Relaxed crystal structures

Be13C5N2 (Cm), relaxed in r2SCAN:
{"group": "Cm", "cell": {"a": 30.388, "b": 3.004, "c": 3.069, "beta": 90.85}, "sites": [["Be", "2a", 0, 0, 0], ["Be", "2a", 0.0692, 0, 0.0108], ["Be", "2a", 0.139, 0, 0.0001], ["Be", "2a", 0.2161, 0, 0.4586], ["Be", "2a", 0.2872, 0, 0.4688], ["Be", "2a", 0.3587, 0, 0.4793], ["Be", "2a", 0.4298, 0, 0.4897], ["Be", "2a", 0.5018, 0, 0.5003], ["Be", "2a", 0.5752, 0, 0.5105], ["Be", "2a", 0.7159, 0, 0.9572], ["Be", "2a", 0.7874, 0, 0.9689], ["Be", "2a", 0.8584, 0, 0.9793], ["Be", "2a", 0.9296, 0, 0.9897], ["C", "2a", 0.0379, 0, 0.5057], ["C", "2a", 0.3242, 0, 0.9743], ["C", "2a", 0.4665, 0, 0.9951], ["C", "2a", 0.753, 0, 0.4637], ["C", "2a", 0.8954, 0, 0.4847], ["N", "2a", 0.1897, 0, 0.9533], ["N", "2a", 0.6037, 0, 0.015]]}

Be13C5N2 (Pnnm), relaxed in r2SCAN:
{"group": "Pnnm", "cell": {"a": 34.61, "b": 5.204, "c": 3.008}, "sites": [["Be", "4g", 0.0182, 0.6668, 0], ["Be", "4g", 0.4818, 0.6666, 0], ["Be", "4g", 0.0543, 0.0001, 0], ["Be", "4g", 0.4458, 0, 0], ["Be", "4g", 0.0905, 0.3344, 0], ["Be", "4g", 0.4093, 0.3323, 0], ["Be", "4g", 0.1269, 0.6646, 0], ["Be", "4g", 0.3738, 0.6686, 0], ["Be", "4g", 0.1629, -0.0042, 0], ["Be", "4g", 0.3363, 0.0043, 0], ["Be", "4g", 0.2032, 0.3348, 0], ["Be", "4g", 0.2971, 0.3323, 0], ["Be", "4g", 0.2441, 0.6671, 0], ["C", "4g", 0.0361, 0.3332, 0], ["C", "4g", 0.4637, 0.3335, 0], ["C", "4g", 0.1088, 0.0006, 0], ["C", "4g", 0.3915, -0.0004, 0], ["C", "4g", 0.1811, 0.6669, 0], ["N", "4g", 0.3225, 0.6668, 0], ["N", "4g", 0.2498, 0.3329, 0]]}

Be9C3N2 (Pnnm), relaxed in r2SCAN:
{"group": "Pnnm", "cell": {"a": 24.645, "b": 5.165, "c": 2.986}, "sites": [["Be", "4g", 0.0255, 0.6676, 0], ["Be", "4g", 0.4741, 0.6657, 0], ["Be", "4g", 0.0767, -0.0022, 0], ["Be", "4g", 0.4244, 0.0019, 0], ["Be", "4g", 0.1274, 0.3293, 0], ["Be", "4g", 0.3714, 0.3374, 0], ["Be", "4g", 0.1841, 0.6682, 0], ["Be", "4g", 0.3164, 0.6657, 0], ["Be", "4g", 0.2419, 0.0005, 0], ["C", "4g", 0.0513, 0.3339, 0], ["C", "4g", 0.4493, 0.3328, 0], ["C", "4g", 0.1529, 0.0001, 0], ["N", "4g", 0.352, 0.0001, 0], ["N", "4g", 0.2497, 0.6662, 0]]}

Si15C12N4 (I-43m), relaxed in r2SCAN:
{"group": "I-43m", "cell": {"a": 8.633}, "sites": [["Si", "6b", 0, 0.5, 0.5], ["Si", "24g", 0.2478, 0.2478, 0.0057], ["N", "8c", 0.1388, 0.1388, 0.1388], ["C", "24g", 0.3776, 0.3776, 0.1284]]}

Be9C3N2 (Pnnm), relaxed in r2SCANh:
{"group": "Pnnm", "cell": {"a": 24.597, "b": 5.156, "c": 2.981}, "sites": [["Be", "4g", 0.0254, 0.6676, 0], ["Be", "4g", 0.4741, 0.6657, 0], ["Be", "4g", 0.0767, -0.0022, 0], ["Be", "4g", 0.4243, 0.0019, 0], ["Be", "4g", 0.1274, 0.3294, 0], ["Be", "4g", 0.3713, 0.3373, 0], ["Be", "4g", 0.1841, 0.6679, 0], ["Be", "4g", 0.3164, 0.6662, 0], ["Be", "4g", 0.2418, 0.0004, 0], ["C", "4g", 0.0513, 0.3339, 0], ["C", "4g", 0.4493, 0.3327, 0], ["C", "4g", 0.1529, 0.0001, 0], ["N", "4g", 0.3519, 0.0001, 0], ["N", "4g", 0.2497, 0.6662, 0]]}

Be9C3N2 (P2/m), relaxed in r2SCAN:
{"group": "P2/m", "cell": {"a": 5.165, "b": 2.982, "c": 24.649, "beta": 90.01}, "sites": [["N", "1a", 0, 0, 0], ["N", "1e", 0.5, 0.5, 0], ["N", "2m", 0.3359, 0, 0.0966], ["N", "2n", 0.8313, 0.5, 0.097], ["N", "2n", 0.499, 0.5, 0.1986], ["C", "2m", 0.0005, 0, 0.1946], ["C", "2m", 0.6659, 0, 0.2958], ["C", "2n", 0.1673, 0.5, 0.2965], ["C", "2m", 0.3334, 0, 0.3982], ["C", "2n", 0.8332, 0.5, 0.398], ["C", "1c", 0, 0, 0.5], ["C", "1h", 0.5, 0.5, 0.5], ["Be", "2m", 0.3251, 0, 0.0296], ["Be", "2n", 0.8429, 0.5, 0.0312], ["Be", "2m", -0.0023, 0, 0.102], ["Be", "2n", 0.5022, 0.5, 0.0915], ["Be", "2m", 0.3283, 0, 0.1629], ["Be", "2n", 0.8395, 0.5, 0.1635], ["Be", "2m", 0.6705, 0, 0.2192], ["Be", "2n", 0.163, 0.5, 0.2188], ["Be", "2m", 0.002, 0, 0.2705], ["Be", "2n", 0.4982, 0.5, 0.2715], ["Be", "2m", 0.3323, 0, 0.3216], ["Be", "2n", 0.8343, 0.5, 0.3212], ["Be", "2m", 0.6664, 0, 0.3727], ["Be", "2n", 0.1668, 0.5, 0.3729], ["Be", "2m", -0.0001, 0, 0.4233], ["Be", "2n", 0.5, 0.5, 0.4234], ["Be", "2m", 0.3334, 0, 0.4747], ["Be", "2n", 0.8333, 0.5, 0.4747]]}

Be9C3N2 (Immm), relaxed in r2SCAN:
{"group": "Immm", "cell": {"a": 6.142, "b": 2.979, "c": 21.747}, "sites": [["Be", "8m", 0.2498, 0, 0.0504], ["Be", "4i", 0, 0, 0.4501], ["Be", "4j", 0.5, 0, 0.4516], ["Be", "8m", 0.2532, 0, 0.1514], ["Be", "4j", 0.5, 0, 0.3565], ["Be", "4i", 0, 0, 0.3488], ["Be", "4j", 0.5, 0, 0.26], ["C", "2a", 0, 0, 0], ["C", "2b", 0, 0.5, 0.5], ["C", "8m", 0.2519, 0, 0.4005], ["N", "4i", 0, 0, 0.1929], ["N", "4j", 0.5, 0, 0.1875]]}
